Relaxed point defects in GaSbCdTe (Pmn21)

Each is one defect in a periodic cell, named by the atoms that it adds and removes. Nearby atoms may have rearranged, and its site needn't be the most stable one. Unless it was free, the lattice is the bulk crystal's, which may come from another functional.

One Cd vacancy (Cd23Ga24Sb24Te24, charge -2), relaxed in r2SCAN+rVV10:
95
Lattice="0 8.9761 -12.6852 0 -8.9761 -12.6852 -13.1955 8.9761 0" pbc="T T T"
Sb -2.171 1.084 -23.92
Te -6.561 5.689 -23.595
Cd -2.205 3.368 -22.287
Cd -6.586 3.206 -22.187
Ga -11 8.02 -22.247
Sb -8.799 7.948 -20.752
Sb -13.193 7.949 -20.742
Te -13.193 12.279 -20.458
Te -8.798 3.294 -20.42
Te -4.37 3.293 -20.426
Ga -4.375 0.992 -19.055
Ga -13.193 9.999 -19.073
Ga -8.815 9.971 -19.054
Cd -0.002 -3.199 -19.002
Cd -8.814 5.78 -19.012
Cd -4.4 5.769 -19.014
Sb -6.594 1.039 -17.582
Sb -2.18 1.013 -17.557
Sb -11.01 9.994 -17.558
Te -2.195 -3.298 -17.224
Te -10.993 5.684 -17.23
Te -6.599 5.688 -17.238
Te -2.193 5.686 -17.237
Ga -6.57 -0.977 -15.874
Ga -6.621 7.999 -15.875
Ga -2.19 7.998 -15.882
Ga -2.072 -0.988 -15.814
Cd -6.605 3.2 -15.834
Cd -2.181 3.195 -15.843
Ga -11.117 7.992 -15.816
Cd -11.001 12.176 -15.844
Cd -11.131 3.217 -15.747
Sb -4.362 -1.053 -14.412
Sb -8.789 -1.021 -14.4
Sb -8.829 7.925 -14.413
Sb -4.402 7.954 -14.402
Sb -13.19 7.596 -14.214
Te -8.806 3.306 -14.073
Te -4.39 3.284 -14.066
Te -13.189 12.219 -14.052
Te -8.79 12.261 -14.069
Te -13.187 3.517 -13.877
Ga -13.188 1.108 -12.797
Ga -13.191 9.818 -12.791
Ga -8.807 1.008 -12.707
Ga -4.374 0.96 -12.711
Cd -4.422 5.778 -12.675
Ga -8.814 9.938 -12.712
Ga -4.379 9.985 -12.71
Cd -13.194 14.737 -12.691
Cd -8.772 14.752 -12.677
Cd -4.269 -3.192 -12.609
Cd -8.924 5.788 -12.609
Sb -6.589 1.036 -11.233
Sb -2.171 0.999 -11.232
Sb -11.013 1.084 -11.23
Sb -11.017 9.974 -11.232
Sb -6.598 10.012 -11.236
Te -1.944 -3.239 -11.075
Te -11.248 5.736 -11.076
Te -6.634 5.691 -10.909
Te -2.206 5.693 -10.904
Te -10.987 14.668 -10.904
Ga -2.195 -1.087 -9.594
Cd -10.982 3.369 -9.598
Ga -10.995 7.887 -9.595
Ga -2.189 8.022 -9.564
Ga -6.585 -0.986 -9.537
Cd -6.601 3.209 -9.5
Cd -2.191 3.18 -9.526
Ga -6.602 7.992 -9.538
Cd -10.999 12.156 -9.527
Sb -4.376 -1.04 -8.059
Sb -13.192 7.937 -8.074
Sb -8.811 7.938 -8.062
Sb -4.388 7.945 -8.066
Te -8.816 3.295 -7.739
Te -4.391 3.293 -7.734
Te -13.192 12.271 -7.729
Ga -4.381 0.986 -6.365
Ga -13.19 9.948 -6.375
Ga -8.812 9.962 -6.368
Cd -13.191 5.768 -6.348
Cd -8.788 5.772 -6.33
Cd -4.371 5.779 -6.321
Sb -6.6 1.041 -4.894
Sb -2.184 1.066 -4.863
Sb -11.005 10.049 -4.859
Te -10.993 5.69 -4.552
Te -6.591 5.689 -4.553
Ga -10.999 8.002 -3.197
Cd -6.569 3.202 -3.146
Cd -2.035 3.204 -3.065
Sb -13.192 7.966 -1.698
Te -4.365 3.306 -1.391

Sb in place of one Te atom (Cd24Ga24Sb25Te23, charge -1), relaxed in r2SCAN+rVV10:
96
Lattice="0 8.9761 -12.6852 0 -8.9761 -12.6852 -13.1955 8.9761 0" pbc="T T T"
Sb -2.22 1.055 -23.913
Te -6.604 5.68 -23.571
Cd -6.606 3.195 -22.177
Ga -11.02 8.002 -22.225
Cd -2.123 3.192 -22.123
Sb -0.002 -1.026 -20.709
Sb -8.811 7.945 -20.74
Te -8.807 3.289 -20.399
Te -4.421 3.284 -20.419
Sb -0.002 3.314 -20.419
Ga 0 1.084 -19.109
Cd -0.003 -3.197 -19.012
Ga -4.388 0.998 -19.046
Cd -8.801 5.776 -19.007
Cd -4.389 5.753 -19.009
Ga -8.812 9.97 -19.044
Sb -6.598 1.035 -17.571
Sb -2.181 1.019 -17.579
Sb -11.017 9.989 -17.574
Te -2.2 -3.299 -17.226
Te -11.001 5.676 -17.227
Te -6.598 5.678 -17.235
Te -2.197 5.691 -17.221
Ga -6.596 -0.99 -15.887
Ga -2.206 -0.984 -15.884
Cd -2.201 3.19 -15.852
Ga -10.994 7.988 -15.88
Ga -6.602 7.987 -15.887
Ga -2.207 7.981 -15.876
Cd -10.995 12.164 -15.852
Cd -10.997 3.19 -15.838
Cd -6.596 3.197 -15.833
Sb -0.003 -1.054 -14.396
Sb -8.787 -1.047 -14.402
Sb -4.403 -1.045 -14.398
Sb -8.794 7.928 -14.398
Sb -4.41 7.927 -14.403
Te 0 -5.697 -14.056
Te -8.796 3.286 -14.061
Te -4.395 3.289 -14.057
Te 0 3.287 -14.061
Te -8.8 12.263 -14.057
Ga -0.002 -8.004 -12.691
Cd -4.405 -3.203 -12.666
Ga -8.798 0.972 -12.716
Ga -4.399 0.979 -12.711
Ga -0.002 0.976 -12.711
Cd -8.793 5.772 -12.665
Cd -4.4 5.772 -12.661
Cd -0.004 5.772 -12.661
Ga -4.399 9.947 -12.717
Ga -8.798 9.952 -12.711
Cd -8.801 14.748 -12.664
Cd -0.003 -3.21 -12.647
Sb -6.599 1.032 -11.229
Sb -2.201 1.028 -11.221
Sb -10.979 1.053 -11.229
Sb -10.998 10.003 -11.223
Sb -6.598 10.007 -11.228
Te -2.228 -3.306 -10.9
Te -10.972 5.669 -10.901
Te -6.595 5.679 -10.883
Te -2.203 5.684 -10.883
Te -10.998 14.661 -10.886
Ga -6.604 -0.987 -9.533
Ga -2.185 -1.005 -9.54
Cd -6.595 3.194 -9.488
Cd -2.197 3.199 -9.491
Ga -11.014 7.97 -9.539
Ga -6.595 7.988 -9.532
Ga -2.179 8.003 -9.541
Cd -11.003 12.175 -9.493
Cd -11.07 3.192 -9.437
Sb -4.394 -1.05 -8.058
Sb -8.804 7.927 -8.056
Sb -4.387 7.948 -8.056
Sb -0.002 -1.058 -8.025
Te -8.773 3.283 -7.73
Te -4.393 3.288 -7.713
Te -0.002 3.297 -7.715
Cd -0.002 -3.297 -6.353
Ga -4.4 0.976 -6.369
Ga -0.001 0.982 -6.379
Ga -8.798 9.954 -6.368
Cd -8.811 5.755 -6.321
Cd -4.398 5.778 -6.324
Sb -6.601 1.035 -4.888
Sb -2.197 1.025 -4.885
Sb -11.001 10 -4.885
Te -11.003 5.692 -4.534
Te -6.6 5.678 -4.55
Cd -2.198 3.191 -3.152
Ga -10.992 7.982 -3.189
Cd -6.599 3.197 -3.147
Sb -0.002 -1.039 -1.711
Te -4.399 3.286 -1.375

Cd in place of one Ga atom (Cd25Ga23Sb24Te24, charge -1), relaxed in r2SCAN+rVV10:
96
Lattice="0 8.9761 -12.6852 0 -8.9761 -12.6852 -13.1955 8.9761 0" pbc="T T T"
Sb -2.272 1.059 -23.872
Te -6.603 5.686 -23.583
Cd -6.608 3.198 -22.189
Cd -2.239 3.208 -22.164
Ga -10.963 8.023 -22.214
Sb -0.002 -1.033 -20.76
Sb -8.773 7.919 -20.725
Te -8.799 3.295 -20.404
Te -4.439 3.297 -20.386
Te 0 3.29 -20.421
Ga -4.41 0.982 -19.055
Ga 0.001 0.981 -19.065
Ga -8.785 9.956 -19.056
Cd -0.003 -3.187 -19.017
Cd -8.772 5.772 -19.001
Cd -4.431 5.778 -19.022
Sb -6.606 1.041 -17.567
Sb -2.203 1.034 -17.577
Sb -10.992 10.009 -17.577
Te -2.218 -3.278 -17.26
Te -2.232 5.644 -17.287
Te -10.981 5.697 -17.264
Te -6.593 5.683 -17.209
Ga -6.614 -0.979 -15.872
Ga -2.201 -0.986 -15.888
Cd -10.992 3.214 -15.863
Ga -2.183 7.933 -15.916
Ga -10.994 7.987 -15.89
Ga -6.583 7.996 -15.872
Cd -6.604 3.199 -15.821
Cd -2.198 3.192 -15.835
Cd -10.999 12.169 -15.836
Sb -8.816 -1.024 -14.402
Sb -4.399 -1.037 -14.404
Sb 0.001 -1.014 -14.406
Sb -8.796 7.938 -14.404
Sb -4.38 7.95 -14.403
Te 0 -5.519 -14.178
Te -8.808 3.279 -14.059
Te -4.392 3.297 -14.059
Te -0.001 3.291 -14.059
Te -8.803 12.272 -14.061
Cd -13.193 1.032 -12.761
Cd -4.397 -3.209 -12.674
Cd -0.002 -3.167 -12.679
Ga -8.778 0.98 -12.675
Ga -4.373 0.985 -12.717
Ga -0.001 0.994 -12.721
Cd -8.803 5.766 -12.674
Cd -4.388 5.789 -12.668
Cd -0.003 5.785 -12.69
Ga -8.821 9.961 -12.717
Ga -4.416 9.955 -12.675
Cd -8.812 14.764 -12.669
Sb -6.555 1.033 -11.241
Sb -2.186 1.045 -11.226
Sb -10.921 1.057 -11.185
Sb -11.009 10.018 -11.226
Sb -6.638 10.009 -11.239
Te -2.196 -3.287 -10.894
Te -11.003 5.686 -10.894
Te -6.597 5.686 -10.897
Te -2.195 5.708 -10.885
Te -11.005 14.681 -10.884
Ga -6.593 -0.981 -9.547
Ga -2.2 -0.982 -9.546
Cd -10.955 3.207 -9.477
Cd -6.587 3.197 -9.505
Cd -2.198 3.223 -9.503
Ga -10.997 7.991 -9.545
Ga -6.604 7.995 -9.545
Ga -2.237 8.026 -9.529
Cd -10.996 12.195 -9.503
Sb -4.399 -1.035 -8.063
Sb -0.001 -1.029 -8.06
Sb -8.797 7.941 -8.061
Sb -4.424 7.921 -8.038
Te -8.754 3.297 -7.699
Te -4.396 3.295 -7.72
Te 0.001 3.298 -7.721
Ga -4.394 0.984 -6.372
Ga -0.002 0.991 -6.365
Ga -8.804 9.961 -6.372
Cd -0.002 -3.206 -6.34
Cd -8.769 5.777 -6.335
Cd -4.426 5.771 -6.315
Sb -6.592 1.04 -4.88
Sb -2.204 1.02 -4.882
Sb -10.995 9.996 -4.881
Te -10.968 5.646 -4.602
Te -6.606 5.684 -4.523
Cd -2.204 3.214 -3.177
Ga -11.014 7.933 -3.23
Cd -6.589 3.199 -3.136
Sb -0.001 -1.105 -1.793
Te -4.388 3.279 -1.371
